Relaxed surfaces of Mo6C5 (P63/mmc)

Miller indices refer to the conventional cell with roughly a = 2.9 Å, c = 32.9 Å. A slab's termination, or an adsorbate's site, needn't be the most stable one. Unless it was free, the lattice is the bulk crystal's, which may come from another functional.

A (0001) slab (10 C and 12 Mo atoms), relaxed in r2SCAN:
22
Lattice="2.8999 0 0 -1.4499 2.5114 0 0 0 45.1446" pbc="T T F"
Mo 1.45 0.837 7.32
C 0 1.674 8.648
Mo 1.45 0.837 10.097
C 0 1.674 11.496
Mo 1.45 0.837 12.921
C 0 1.674 14.328
Mo 1.45 0.837 15.739
C 0 1.674 17.158
Mo 1.45 0.837 18.56
C 0 1.674 19.995
Mo 1.45 0.837 21.362
Mo 0 1.674 23.782
C 1.45 0.837 25.15
Mo 0 1.674 26.585
C 1.45 0.837 27.987
Mo 0 1.674 29.405
C 1.45 0.837 30.817
Mo 0 1.674 32.224
C 1.45 0.837 33.648
Mo 0 1.674 35.048
C 1.45 0.837 36.496
Mo 0 1.674 37.825

A (10-10) slab (50 C and 60 Mo atoms), relaxed in r2SCAN:
110
Lattice="2.8999 0 0 0 32.992 0 0 0 25.4627" pbc="T T F"
Mo 1.45 17.752 7.43
Mo 1.45 20.497 7.404
Mo 1.45 23.353 7.39
Mo 1.45 26.135 7.39
Mo 1.45 28.991 7.404
Mo 1.45 31.736 7.43
C 1.45 2.457 7.519
C 1.45 5.374 7.469
C 1.45 8.248 7.462
C 1.45 11.122 7.469
C 1.45 14.039 7.519
Mo 0 6.838 8.049
Mo 0 9.658 8.049
Mo 0 1.203 8.054
Mo 0 4.024 8.065
Mo 0 12.472 8.065
Mo 0 15.293 8.054
C 0 21.927 8.144
C 0 27.561 8.144
C 0 19.116 8.181
C 0 24.744 8.167
C 0 30.372 8.181
C 0 2.541 9.791
C 0 5.396 9.757
C 0 8.248 9.754
C 0 11.1 9.757
C 0 13.955 9.791
Mo 0 17.73 9.828
Mo 0 23.34 9.845
Mo 0 26.148 9.845
Mo 0 31.758 9.828
Mo 0 20.532 9.852
Mo 0 28.956 9.852
Mo 1.45 1.188 10.636
Mo 1.45 4 10.592
Mo 1.45 6.833 10.574
Mo 1.45 9.663 10.574
Mo 1.45 12.496 10.592
Mo 1.45 15.308 10.636
C 1.45 19.084 10.678
C 1.45 21.926 10.687
C 1.45 24.744 10.691
C 1.45 27.562 10.687
C 1.45 30.404 10.678
C 1.45 2.572 12.283
C 1.45 5.418 12.26
C 1.45 8.248 12.254
C 1.45 11.078 12.26
C 1.45 13.924 12.283
Mo 1.45 17.708 12.333
Mo 1.45 31.78 12.333
Mo 1.45 20.515 12.36
Mo 1.45 23.335 12.371
Mo 1.45 26.153 12.371
Mo 1.45 28.973 12.36
Mo 0 1.212 13.13
Mo 0 4.019 13.102
Mo 0 6.839 13.091
Mo 0 9.657 13.091
Mo 0 12.477 13.102
Mo 0 15.284 13.13
C 0 19.068 13.18
C 0 21.914 13.202
C 0 24.744 13.209
C 0 27.574 13.202
C 0 30.42 13.18
C 0 2.588 14.785
C 0 5.43 14.776
C 0 8.248 14.772
C 0 11.066 14.776
C 0 13.908 14.785
Mo 0 17.684 14.826
Mo 0 31.804 14.826
Mo 0 20.496 14.871
Mo 0 23.329 14.889
Mo 0 26.159 14.889
Mo 0 28.992 14.871
Mo 1.45 1.234 15.634
Mo 1.45 4.036 15.61
Mo 1.45 6.844 15.618
Mo 1.45 9.652 15.618
Mo 1.45 12.46 15.61
Mo 1.45 15.262 15.634
C 1.45 19.037 15.671
C 1.45 21.892 15.706
C 1.45 24.744 15.709
C 1.45 27.596 15.706
C 1.45 30.451 15.671
C 1.45 2.62 17.282
C 1.45 5.431 17.318
C 1.45 8.248 17.296
C 1.45 11.065 17.318
C 1.45 13.876 17.282
Mo 1.45 17.699 17.409
Mo 1.45 20.52 17.397
Mo 1.45 23.334 17.413
Mo 1.45 26.154 17.413
Mo 1.45 28.968 17.397
Mo 1.45 31.789 17.409
C 0 18.953 17.944
C 0 30.535 17.944
Mo 0 1.256 18.032
Mo 0 15.24 18.032
C 0 21.87 17.994
C 0 24.744 18.001
C 0 27.618 17.994
Mo 0 4.001 18.058
Mo 0 6.857 18.073
Mo 0 9.639 18.073
Mo 0 12.495 18.058

A (10-11) slab (50 C and 60 Mo atoms), relaxed in r2SCAN:
110
Lattice="2.8999 0 0 1.4499 33.0874 0 0 0 27.5437" pbc="T T F"
C 1.45 2.263 7.608
C 1.45 5.213 7.761
C 1.45 8.092 7.954
Mo 2.9 1.026 8.151
C 1.45 10.964 8.165
Mo 2.9 3.833 8.257
Mo 2.9 6.647 8.443
C 1.45 13.876 8.414
Mo 2.9 9.464 8.64
Mo 1.45 17.597 8.566
Mo 1.45 20.347 8.722
Mo 2.9 12.274 8.852
Mo 1.45 23.203 8.909
Mo 2.9 15.093 9.03
Mo 1.45 26.011 9.094
Mo 1.45 28.829 9.314
C 2.9 18.912 9.402
C 2.9 21.725 9.558
Mo 1.45 31.734 9.555
C 2.9 24.547 9.763
C 2.9 2.251 9.882
C 2.9 5.092 10.046
C 2.9 27.367 9.974
C 2.9 30.219 10.116
C 2.9 7.936 10.24
C 2.9 10.785 10.443
Mo 1.45 0.835 10.647
C 2.9 13.635 10.673
Mo 1.45 3.649 10.78
Mo 1.45 6.472 10.961
Mo 2.9 17.411 10.953
Mo 1.45 9.295 11.158
Mo 2.9 20.21 11.166
Mo 1.45 12.123 11.373
Mo 2.9 23.02 11.351
Mo 2.9 25.83 11.547
Mo 1.45 14.929 11.608
Mo 2.9 28.643 11.74
C 1.45 18.705 11.892
Mo 2.9 31.419 11.992
C 1.45 21.545 12.095
C 1.45 24.36 12.291
C 1.45 2.128 12.375
C 1.45 4.948 12.547
C 1.45 27.178 12.484
C 1.45 7.767 12.737
C 1.45 29.999 12.683
C 1.45 10.59 12.94
Mo 2.9 0.695 13.094
C 1.45 13.431 13.156
Mo 2.9 3.493 13.289
Mo 1.45 17.213 13.448
Mo 2.9 6.302 13.476
Mo 2.9 9.112 13.672
Mo 1.45 20.016 13.668
Mo 2.9 11.928 13.876
Mo 1.45 22.832 13.872
Mo 2.9 14.73 14.096
Mo 1.45 25.642 14.067
Mo 1.45 28.451 14.254
C 2.9 18.512 14.387
Mo 1.45 31.249 14.45
C 2.9 21.354 14.604
C 2.9 24.177 14.806
C 2.9 1.945 14.86
C 2.9 26.995 14.997
C 2.9 4.766 15.06
C 2.9 29.815 15.168
C 2.9 7.584 15.253
C 2.9 10.399 15.449
Mo 1.45 0.525 15.552
C 2.9 13.239 15.652
Mo 1.45 3.301 15.804
Mo 2.9 17.015 15.936
Mo 1.45 6.113 15.996
Mo 1.45 8.924 16.193
Mo 2.9 19.821 16.171
Mo 1.45 11.734 16.377
Mo 2.9 22.649 16.386
Mo 1.45 14.532 16.591
Mo 2.9 25.472 16.582
Mo 2.9 28.295 16.764
C 1.45 18.309 16.87
Mo 2.9 31.108 16.897
C 1.45 21.159 17.101
C 1.45 24.007 17.304
C 1.45 1.725 17.427
C 1.45 26.852 17.498
C 1.45 4.577 17.57
C 1.45 29.693 17.662
C 1.45 7.397 17.781
Mo 2.9 0.21 17.988
C 1.45 10.218 17.986
C 1.45 13.032 18.142
Mo 2.9 3.115 18.23
Mo 2.9 5.932 18.45
Mo 1.45 16.851 18.514
Mo 2.9 8.74 18.635
Mo 1.45 19.669 18.692
Mo 2.9 11.596 18.822
Mo 1.45 22.48 18.904
Mo 2.9 14.346 18.978
C 2.9 18.068 19.13
Mo 1.45 25.297 19.101
Mo 1.45 28.111 19.286
C 2.9 20.98 19.378
Mo 1.45 30.918 19.393
C 2.9 23.852 19.589
C 2.9 26.731 19.783
C 2.9 29.68 19.935

A (10-12) slab (50 C and 60 Mo atoms), relaxed in r2SCAN with the first 46 atoms held:
110
Lattice="2.8999 0 0 0 33.3721 0 0 0 28.2486" pbc="T T F"
Mo 0 0.192 11.599
Mo 0 22.565 11.618
C 1.45 7.272 11.83
C 1.45 18.229 11.804
Mo 0 2.964 12.021
Mo 0 25.352 12.042
C 1.45 21.035 12.231
C 1.45 10.069 12.256
Mo 0 5.753 12.445
Mo 0 28.141 12.466
C 1.45 12.875 12.683
C 1.45 23.832 12.657
Mo 0 8.54 12.869
Mo 0 30.912 12.888
C 1.45 26.629 13.083
Mo 0 11.329 13.294
Mo 1.45 16.626 13.254
C 0 1.291 13.459
C 1.45 29.435 13.51
Mo 0 14.1 13.716
Mo 1.45 19.398 13.676
C 0 4.097 13.887
Mo 1.45 22.187 14.1
Mo 1.45 33.186 14.081
C 0 6.894 14.312
C 0 17.851 14.287
Mo 1.45 2.586 14.503
Mo 1.45 24.974 14.525
C 0 9.691 14.738
C 0 20.657 14.714
Mo 1.45 5.375 14.928
Mo 1.45 27.763 14.949
C 0 23.454 15.14
C 0 12.497 15.165
Mo 1.45 8.162 15.352
Mo 1.45 30.534 15.371
C 0 26.251 15.566
Mo 0 16.248 15.737
Mo 1.45 10.951 15.777
C 1.45 0.913 15.942
C 0 29.057 15.993
Mo 1.45 13.722 16.199
Mo 0 19.02 16.158
C 1.45 3.719 16.369
Mo 0 21.809 16.583
Mo 0 32.808 16.564
C 1.45 10.65 7.549
Mo 0 9.319 7.995
C 1.45 13.623 7.996
Mo 0 12.06 8.322
Mo 1.45 17.366 8.418
C 0 1.87 8.74
Mo 0 14.832 8.697
Mo 1.45 20.11 8.776
Mo 1.45 0.577 9.17
C 0 4.814 9.184
Mo 1.45 22.946 9.197
C 0 7.71 9.336
C 0 18.624 9.338
Mo 1.45 3.354 9.529
Mo 1.45 25.731 9.611
C 0 21.419 9.72
C 0 10.44 9.783
Mo 1.45 6.145 9.916
Mo 1.45 28.525 10.058
C 0 13.262 10.216
C 0 24.217 10.158
Mo 1.45 8.905 10.419
Mo 1.45 31.411 10.483
C 0 27.013 10.599
Mo 1.45 11.714 10.801
Mo 0 17.009 10.778
C 0 29.853 10.95
C 1.45 1.666 10.988
Mo 1.45 14.489 11.249
Mo 0 19.782 11.199
C 1.45 4.47 11.407
C 1.45 6.55 16.781
C 1.45 17.465 16.755
Mo 0 2.197 16.997
Mo 0 24.61 17.019
C 1.45 20.278 17.19
C 1.45 9.293 17.305
Mo 0 4.984 17.389
Mo 0 27.413 17.436
C 1.45 12.113 17.636
C 1.45 23.094 17.615
Mo 0 30.216 17.793
Mo 0 7.748 17.864
C 1.45 25.916 18.047
Mo 0 10.627 18.194
Mo 1.45 15.882 18.288
C 1.45 28.741 18.443
C 0 0.524 18.505
Mo 0 13.365 18.564
Mo 1.45 18.676 18.667
C 0 3.351 18.848
C 0 17.052 18.99
Mo 1.45 32.34 18.976
Mo 1.45 21.456 19.09
C 0 6.072 19.192
Mo 1.45 1.865 19.397
C 0 19.928 19.452
Mo 1.45 24.244 19.515
Mo 1.45 4.736 19.772
C 0 22.767 19.884
Mo 1.45 27.037 19.931
C 0 25.619 20.312
Mo 1.45 29.831 20.26
C 0 28.556 20.7
